Relaxed structures from a DFT study of the ligand transfer F* + Si(CH3)4 → CH3* + SiF(CH3)3, which hands CH3 to a top Ga atom (originally bonded to 3 F and 2 O) on fluorinated β-Ga2O3(010), with 11.6 F per nm²

They can include metastable forms and reference structures, such as a clean host or a free molecule. Learned potentials proposed many of the starting structures, and made any amorphous part.

A slab (C4F32Ga48H12O56Si), relaxed in r2SCAN+rVV10 with the first 48 atoms held:
153
Lattice="11.595 0 0 -2.9132 11.8541 0 0 0 27.5" pbc="T T F"
F 0.421 1.846 6.002
F 6.207 1.847 6.006
F 2.45 10.017 6.001
F 8.243 10.016 6
F 1.438 5.93 6.186
F 7.235 5.929 6.186
F 4.337 5.929 6.371
F 10.134 5.93 6.371
Ga 0.072 5.023 7.224
Ga 5.868 5.022 7.224
Ga 2.802 6.839 7.224
Ga 8.6 6.838 7.224
F 1.545 0.019 7.572
F 7.342 0.02 7.572
Ga 1.18 1.976 7.566
Ga 6.975 1.976 7.567
O 1.456 3.825 7.609
F 4.438 3.794 7.647
O 7.253 3.825 7.608
F 10.237 3.793 7.646
O 1.418 8.035 7.608
O 7.216 8.034 7.609
F -1.565 8.067 7.646
F 4.232 8.066 7.645
Ga 1.692 9.885 7.566
Ga 7.489 9.884 7.566
F 1.327 11.842 7.574
F 7.126 11.844 7.573
O 0.003 5.939 8.832
O 2.871 5.923 8.832
O 5.801 5.938 8.832
O 8.669 5.922 8.832
O 2.711 2.022 8.922
O 8.508 2.022 8.923
Ga 2.882 4.02 8.894
Ga 8.68 4.019 8.893
Ga -0.009 7.841 8.893
Ga 5.79 7.84 8.894
O 0.161 9.838 8.921
O 5.959 9.839 8.92
Ga 4.268 1.071 9.055
Ga 10.066 1.071 9.054
O 0.104 1.823 9.086
O 5.9 1.823 9.087
O 2.77 10.037 9.085
O 8.567 10.038 9.085
Ga -1.396 10.79 9.053
Ga 4.402 10.79 9.053
Ga 5.765 4.845 10.317
Ga -0.035 4.852 10.324
Ga 2.906 7.018 10.314
Ga 8.71 7.008 10.325
O 4.159 3.967 10.371
O 9.956 3.971 10.373
O -1.283 7.894 10.376
O 4.514 7.894 10.373
O 1.54 3.849 10.471
O 7.335 3.842 10.471
O 1.337 8.023 10.47
O 7.134 8.007 10.468
O 4.266 0.076 10.61
O 10.065 0.057 10.586
Ga 1.344 1.858 10.561
Ga 7.133 1.854 10.565
Ga 1.529 10.017 10.566
Ga 7.33 10 10.558
O -1.392 11.802 10.583
O 4.412 11.798 10.584
Ga 2.986 4.079 11.883
Ga 8.784 4.068 11.892
O 0.064 5.881 11.859
O 5.86 5.861 11.862
O 2.813 5.995 11.853
O 8.603 5.981 11.863
Ga -0.109 7.798 11.896
Ga 5.692 7.774 11.885
O 2.793 2.084 11.997
O 8.592 2.08 11.982
O 0.083 9.791 11.989
O 5.887 9.767 11.981
Ga 10.164 1.078 12.127
O 0.172 1.962 12.077
O 5.97 1.951 12.09
O 2.693 9.928 12.088
O 8.505 9.888 12.073
Ga -1.492 10.781 12.122
Ga 4.316 10.774 12.122
Ga 4.363 1.072 12.185
O 4.213 4.111 13.372
O 10.015 4.119 13.366
Ga 5.856 4.837 13.386
Ga 0.044 4.879 13.396
Ga 2.809 7.035 13.367
Ga 8.614 6.972 13.408
O -1.357 7.737 13.372
O 4.458 7.748 13.361
O 1.6 3.926 13.515
O 7.418 3.901 13.532
O 7.063 7.932 13.531
O 1.246 7.966 13.51
Ga 7.234 9.935 13.55
O 1.461 0.009 13.615
Ga 1.451 1.912 13.558
Ga 7.256 1.899 13.561
Ga 1.432 9.979 13.587
O 7.227 11.839 13.615
O 4.384 11.852 13.61
O 4.33 0.032 13.725
F -0.098 2.134 14.799
F 5.72 2.123 14.804
O 8.686 2.1 14.846
F 2.756 5.962 14.845
F 3.003 9.676 14.77
F 8.78 9.705 14.806
O 2.84 2.144 14.87
Ga 8.952 3.946 14.9
Ga 3.08 3.997 14.852
F 5.879 5.923 14.868
F 8.576 5.898 14.904
F 0.096 5.955 14.88
Ga -0.273 7.903 14.881
Ga 5.539 7.883 14.876
O 0 9.745 14.851
O 5.826 9.729 14.851
Ga 10.079 0.905 15.22
Ga -1.395 10.935 15.214
Ga 4.458 10.922 15.211
Ga 4.233 0.971 15.366
F 3.044 11.77 16.091
F 8.681 11.848 16.081
F -0.099 11.831 16.286
F 5.852 11.843 16.268
F 9.896 4.07 16.373
F 3.768 4.267 16.445
F 4.856 7.732 16.477
F -1.024 7.762 16.454
H 6.36 4.345 16.706
H 4.626 2.383 16.754
H 7.393 2.886 16.847
C 6.924 3.71 17.395
H 4.973 0.826 17.726
C 4.56 1.832 17.705
H 7.715 4.305 17.855
H 3.53 1.854 18.051
Si 5.758 2.986 18.668
H 4.221 4.906 18.806
H 7.291 1.161 19.342
C 4.779 4.31 19.53
C 6.72 1.93 19.869
H 5.448 4.979 20.077
H 4.074 3.885 20.247
H 7.431 2.541 20.431
H 6.067 1.431 20.588

A slab (C4F32Ga48H12O56Si), relaxed in r2SCAN+rVV10 with the first 48 atoms held:
153
Lattice="11.595 0 0 -2.9132 11.8541 0 0 0 27.5" pbc="T T F"
F 0.421 1.846 6.002
F 6.207 1.847 6.006
F 2.45 10.017 6.001
F 8.243 10.016 6
F 1.438 5.93 6.186
F 7.235 5.929 6.186
F 4.337 5.929 6.371
F 10.134 5.93 6.371
Ga 0.072 5.023 7.224
Ga 5.868 5.022 7.224
Ga 2.802 6.839 7.224
Ga 8.6 6.838 7.224
F 1.545 0.019 7.572
F 7.342 0.02 7.572
Ga 1.18 1.976 7.566
Ga 6.975 1.976 7.567
O 1.456 3.825 7.609
F 4.438 3.794 7.647
O 7.253 3.825 7.608
F 10.237 3.793 7.646
O 1.418 8.035 7.608
O 7.216 8.034 7.609
F -1.565 8.067 7.646
F 4.232 8.066 7.645
Ga 1.692 9.885 7.566
Ga 7.489 9.884 7.566
F 1.327 11.842 7.574
F 7.126 11.844 7.573
O 0.003 5.939 8.832
O 2.871 5.923 8.832
O 5.801 5.938 8.832
O 8.669 5.922 8.832
O 2.711 2.022 8.922
O 8.508 2.022 8.923
Ga 2.882 4.02 8.894
Ga 8.68 4.019 8.893
Ga -0.009 7.841 8.893
Ga 5.79 7.84 8.894
O 0.161 9.838 8.921
O 5.959 9.839 8.92
Ga 4.268 1.071 9.055
Ga 10.066 1.071 9.054
O 0.104 1.823 9.086
O 5.9 1.823 9.087
O 2.77 10.037 9.085
O 8.567 10.038 9.085
Ga -1.396 10.79 9.053
Ga 4.402 10.79 9.053
Ga 5.764 4.845 10.317
Ga -0.035 4.851 10.323
Ga 2.906 7.018 10.314
Ga 8.711 7.008 10.325
O 4.158 3.967 10.371
O 9.956 3.97 10.372
O -1.283 7.896 10.376
O 4.514 7.894 10.373
O 1.54 3.849 10.47
O 7.334 3.842 10.471
O 1.338 8.024 10.47
O 7.134 8.006 10.467
O 4.266 0.077 10.612
O 10.065 0.056 10.586
Ga 1.344 1.858 10.561
Ga 7.133 1.853 10.565
Ga 1.529 10.018 10.567
Ga 7.33 9.999 10.558
O -1.393 11.803 10.583
O 4.412 11.797 10.584
Ga 2.986 4.08 11.883
Ga 8.783 4.067 11.89
O 0.063 5.883 11.857
O 5.861 5.86 11.862
O 2.813 5.996 11.853
O 8.603 5.98 11.862
Ga -0.109 7.8 11.895
Ga 5.692 7.773 11.886
O 2.793 2.083 11.998
O 8.592 2.079 11.982
O 0.083 9.793 11.99
O 5.886 9.766 11.982
Ga 10.164 1.077 12.127
O 5.97 1.949 12.091
O 0.172 1.962 12.077
O 2.691 9.931 12.09
O 8.505 9.887 12.072
Ga -1.493 10.781 12.122
Ga 4.316 10.774 12.123
Ga 4.363 1.071 12.19
O 4.213 4.11 13.372
O 10.018 4.117 13.364
Ga 5.857 4.836 13.386
Ga 0.045 4.881 13.392
Ga 2.809 7.037 13.366
Ga 8.615 6.972 13.406
O -1.357 7.737 13.37
O 4.459 7.745 13.363
O 1.6 3.929 13.511
O 7.419 3.901 13.531
O 7.063 7.93 13.529
O 1.245 7.967 13.51
Ga 7.233 9.935 13.549
O 1.461 0.009 13.614
Ga 1.449 1.913 13.557
Ga 7.256 1.897 13.562
Ga 1.432 9.981 13.592
O 7.228 11.838 13.614
O 4.387 11.85 13.611
O 4.329 0.035 13.735
F -0.099 2.137 14.8
F 5.723 2.121 14.803
O 8.685 2.1 14.848
F 2.753 5.963 14.846
F 3.002 9.675 14.769
F 8.778 9.702 14.806
O 2.832 2.148 14.873
Ga 8.955 3.946 14.895
Ga 3.079 4.001 14.85
F 5.883 5.919 14.87
F 8.578 5.898 14.901
F 0.095 5.953 14.88
Ga -0.275 7.901 14.882
Ga 5.542 7.88 14.877
O -0.001 9.743 14.853
O 5.829 9.726 14.852
Ga 10.08 0.905 15.219
Ga -1.399 10.933 15.211
Ga 4.464 10.92 15.213
Ga 4.225 0.979 15.376
F -2.913 11.849 16.079
F 3.067 11.764 16.104
F -0.109 11.828 16.286
F 5.863 11.842 16.269
F 9.877 4.072 16.381
F 3.779 4.271 16.439
F 4.866 7.726 16.481
F -1.028 7.757 16.454
H 4.675 2.407 16.729
H 6.382 4.355 16.773
H 7.403 2.888 16.898
C 6.924 3.697 17.459
H 4.948 0.819 17.687
C 4.542 1.828 17.655
H 7.709 4.277 17.948
H 3.502 1.868 17.966
Si 5.726 2.948 18.684
H 4.19 4.868 18.832
H 7.187 1.061 19.349
C 4.723 4.248 19.555
C 6.643 1.846 19.879
H 5.377 4.898 20.142
H 3.994 3.804 20.235
H 7.373 2.426 20.449
H 5.967 1.367 20.59

A slab (C4F32Ga48H12O56Si), relaxed in r2SCAN+rVV10 with the first 48 atoms held:
153
Lattice="11.595 0 0 -2.9132 11.8541 0 0 0 27.5" pbc="T T F"
F 0.421 1.846 6.002
F 6.207 1.847 6.006
F 2.45 10.017 6.001
F 8.243 10.016 6
F 1.438 5.93 6.186
F 7.235 5.929 6.186
F 4.337 5.929 6.371
F 10.134 5.93 6.371
Ga 0.072 5.023 7.224
Ga 5.868 5.022 7.224
Ga 2.802 6.839 7.224
Ga 8.6 6.838 7.224
F 1.545 0.019 7.572
F 7.342 0.02 7.572
Ga 1.18 1.976 7.566
Ga 6.975 1.976 7.567
O 1.456 3.825 7.609
F 4.438 3.794 7.647
O 7.253 3.825 7.608
F 10.237 3.793 7.646
O 1.418 8.035 7.608
O 7.216 8.034 7.609
F -1.565 8.067 7.646
F 4.232 8.066 7.645
Ga 1.692 9.885 7.566
Ga 7.489 9.884 7.566
F 1.327 11.842 7.574
F 7.126 11.844 7.573
O 0.003 5.939 8.832
O 2.871 5.923 8.832
O 5.801 5.938 8.832
O 8.669 5.922 8.832
O 2.711 2.022 8.922
O 8.508 2.022 8.923
Ga 2.882 4.02 8.894
Ga 8.68 4.019 8.893
Ga -0.009 7.841 8.893
Ga 5.79 7.84 8.894
O 0.161 9.838 8.921
O 5.959 9.839 8.92
Ga 4.268 1.071 9.055
Ga 10.066 1.071 9.054
O 0.104 1.823 9.086
O 5.9 1.823 9.087
O 2.77 10.037 9.085
O 8.567 10.038 9.085
Ga -1.396 10.79 9.053
Ga 4.402 10.79 9.053
Ga 5.765 4.843 10.314
Ga -0.038 4.853 10.326
Ga 2.907 7.015 10.318
Ga 8.706 7.008 10.324
O 4.157 3.967 10.373
O 9.955 3.967 10.376
O -1.285 7.889 10.373
O 4.512 7.894 10.371
O 7.334 3.839 10.471
O 1.537 3.854 10.468
O 1.336 8.018 10.47
O 7.132 8.012 10.47
O 4.259 0.062 10.586
O 10.063 0.058 10.584
Ga 7.143 1.845 10.566
Ga 1.342 1.861 10.558
Ga 1.538 10.006 10.564
Ga 7.328 10.003 10.562
O -1.394 11.803 10.586
O 4.405 11.785 10.607
Ga 2.98 4.086 11.886
Ga 8.782 4.064 11.896
O 0.07 5.879 11.865
O 5.859 5.866 11.853
O 2.811 5.999 11.862
O 8.607 5.981 11.861
Ga -0.113 7.791 11.892
Ga 5.684 7.782 11.883
O 2.785 2.093 11.982
O 8.589 2.071 11.989
O 0.079 9.78 11.981
O 5.879 9.776 11.995
Ga 4.356 1.086 12.123
Ga 10.164 1.08 12.123
O 5.978 1.935 12.088
O 0.167 1.971 12.074
O 2.702 9.907 12.088
O 8.499 9.899 12.078
Ga -1.492 10.782 12.128
Ga 4.309 10.788 12.18
O 4.216 4.111 13.361
O 10.029 4.123 13.372
Ga 5.863 4.827 13.367
Ga 0.058 4.888 13.409
Ga 2.815 7.023 13.388
Ga 8.627 6.984 13.398
O -1.343 7.741 13.367
O 4.458 7.749 13.371
O 1.609 3.927 13.533
O 7.424 3.894 13.511
O 7.071 7.937 13.518
O 1.254 7.959 13.531
O 1.446 0.022 13.615
O 4.293 0.005 13.611
Ga 1.439 1.924 13.551
Ga 7.242 1.885 13.583
Ga 7.218 9.95 13.558
Ga 1.416 9.958 13.56
O 7.21 11.852 13.616
O 4.342 11.833 13.713
F -0.109 2.153 14.806
F 5.67 2.18 14.776
F 5.914 5.901 14.845
F 2.956 9.734 14.805
F 8.767 9.731 14.8
O -0.016 9.76 14.843
O 2.849 2.128 14.85
O 8.671 2.115 14.854
Ga 3.135 3.974 14.876
Ga 8.946 3.958 14.883
F 2.794 5.935 14.868
F 8.573 5.903 14.88
F 0.097 5.963 14.905
Ga -0.281 7.914 14.903
Ga 5.588 7.866 14.854
O 5.822 9.721 14.867
Ga 4.221 0.934 15.211
Ga 10.065 0.923 15.217
Ga -1.406 10.956 15.22
Ga 4.429 10.899 15.354
F 11.587 0.013 16.082
F 5.657 0.078 16.083
F 2.836 0.012 16.267
F 8.758 0.026 16.284
F 4.909 7.597 16.449
F -1.246 7.791 16.362
F 3.821 4.127 16.475
F 9.703 4.098 16.452
H 2.291 7.539 16.66
H 1.283 9.013 16.825
H 4.121 9.509 16.796
C 1.727 8.165 17.357
H 0.921 7.573 17.795
C 4.102 10.018 17.774
H 3.696 11.027 17.785
H 5.117 10.006 18.165
H 4.401 6.891 18.747
Si 2.889 8.835 18.666
H 1.354 10.636 19.409
C 3.84 7.464 19.486
C 1.921 9.844 19.904
H 3.156 6.78 19.995
H 4.54 7.849 20.231
H 1.209 9.213 20.44
H 2.575 10.312 20.644

A slab (CF31Ga48H3O56), relaxed in r2SCAN+rVV10 with the first 48 atoms held:
139
Lattice="11.595 0 0 -2.9132 11.8541 0 0 0 27.5" pbc="T T F"
F 0.421 1.846 6.002
F 6.207 1.847 6.006
F 2.45 10.017 6.001
F 8.243 10.016 6
F 1.438 5.93 6.186
F 7.235 5.929 6.186
F 4.337 5.929 6.371
F 10.134 5.93 6.371
Ga 0.072 5.023 7.224
Ga 5.868 5.022 7.224
Ga 2.802 6.839 7.224
Ga 8.6 6.838 7.224
F 1.545 0.019 7.572
F 7.342 0.02 7.572
Ga 1.18 1.976 7.566
Ga 6.975 1.976 7.567
O 1.456 3.825 7.609
F 4.438 3.794 7.647
O 7.253 3.825 7.608
F 10.237 3.793 7.646
O 1.418 8.035 7.608
O 7.216 8.034 7.609
F -1.565 8.067 7.646
F 4.232 8.066 7.645
Ga 1.692 9.885 7.566
Ga 7.489 9.884 7.566
F 1.327 11.842 7.574
F 7.126 11.844 7.573
O 0.003 5.939 8.832
O 2.871 5.923 8.832
O 5.801 5.938 8.832
O 8.669 5.922 8.832
O 2.711 2.022 8.922
O 8.508 2.022 8.923
Ga 2.882 4.02 8.894
Ga 8.68 4.019 8.893
Ga -0.009 7.841 8.893
Ga 5.79 7.84 8.894
O 0.161 9.838 8.921
O 5.959 9.839 8.92
Ga 4.268 1.071 9.055
Ga 10.066 1.071 9.054
O 0.104 1.823 9.086
O 5.9 1.823 9.087
O 2.77 10.037 9.085
O 8.567 10.038 9.085
Ga -1.396 10.79 9.053
Ga 4.402 10.79 9.053
Ga -0.042 4.845 10.309
Ga 5.776 4.843 10.31
Ga 2.906 7.02 10.324
Ga 8.72 7.017 10.319
O 4.167 3.965 10.353
O 9.956 3.963 10.37
O -1.279 7.915 10.372
O 4.516 7.889 10.383
O 1.539 3.846 10.45
O 7.334 3.836 10.465
O 1.351 8.04 10.48
O 7.135 8.004 10.465
O 10.067 0.045 10.578
O 4.26 0.096 10.635
Ga 1.345 1.845 10.556
Ga 7.131 1.839 10.571
Ga 1.536 10.04 10.585
Ga 7.331 9.993 10.559
O -1.391 11.797 10.585
O 4.417 11.784 10.593
Ga 2.976 4.078 11.819
O 0.072 5.913 11.812
O 8.621 5.983 11.847
Ga 8.774 4.059 11.886
O 5.864 5.851 11.856
O 2.822 5.998 11.878
Ga -0.094 7.827 11.891
Ga 5.702 7.764 11.891
O 2.789 2.086 12.022
O 8.592 2.071 11.97
O 0.095 9.796 12.011
O 5.887 9.752 11.996
Ga 10.151 1.066 12.118
O 5.979 1.929 12.093
O 0.159 1.956 12.055
O 8.515 9.869 12.071
O 2.676 9.985 12.126
Ga -1.486 10.777 12.126
Ga 4.326 10.784 12.154
Ga 4.367 1.067 12.25
O 4.23 4.102 13.324
O 1.561 3.963 13.386
O 10.027 4.125 13.351
Ga 5.889 4.815 13.371
Ga 0.013 4.943 13.351
Ga 2.83 7.015 13.415
Ga 8.64 6.968 13.393
O -1.312 7.696 13.382
O 4.479 7.697 13.394
Ga 1.401 1.901 13.54
O 7.46 3.914 13.489
O 7.074 7.902 13.521
O 1.463 0.015 13.608
Ga 7.253 1.875 13.587
O 1.285 7.941 13.559
Ga 7.248 9.931 13.552
O 7.245 11.834 13.601
Ga 1.469 10.054 13.667
O 4.417 11.829 13.655
O 4.315 0.125 13.862
Ga 2.974 3.993 14.64
O 8.705 2.103 14.83
F -0.103 2.178 14.775
F 5.789 2.231 14.75
F 3.019 9.674 14.757
F 8.798 9.677 14.791
O 0.006 9.753 14.845
Ga 8.964 3.941 14.875
F 0.18 5.919 14.884
F 5.878 5.851 14.885
F 8.587 5.905 14.887
Ga -0.225 7.911 14.888
Ga 5.592 7.85 14.886
O 5.881 9.687 14.871
O 2.728 2.256 14.958
F 2.888 5.82 14.98
Ga 10.094 0.913 15.212
Ga -1.415 10.933 15.218
Ga 4.553 10.898 15.282
Ga 4.211 1.089 15.561
F 11.562 0.004 16.041
F 3.341 11.613 16.343
F 5.994 11.823 16.284
F -0.319 11.852 16.33
F 9.726 4.101 16.438
F 4.834 7.65 16.447
F -0.942 7.71 16.463
C 4.598 1.698 17.363
H 5.586 2.148 17.409
H 3.827 2.411 17.661
H 4.558 0.84 18.03
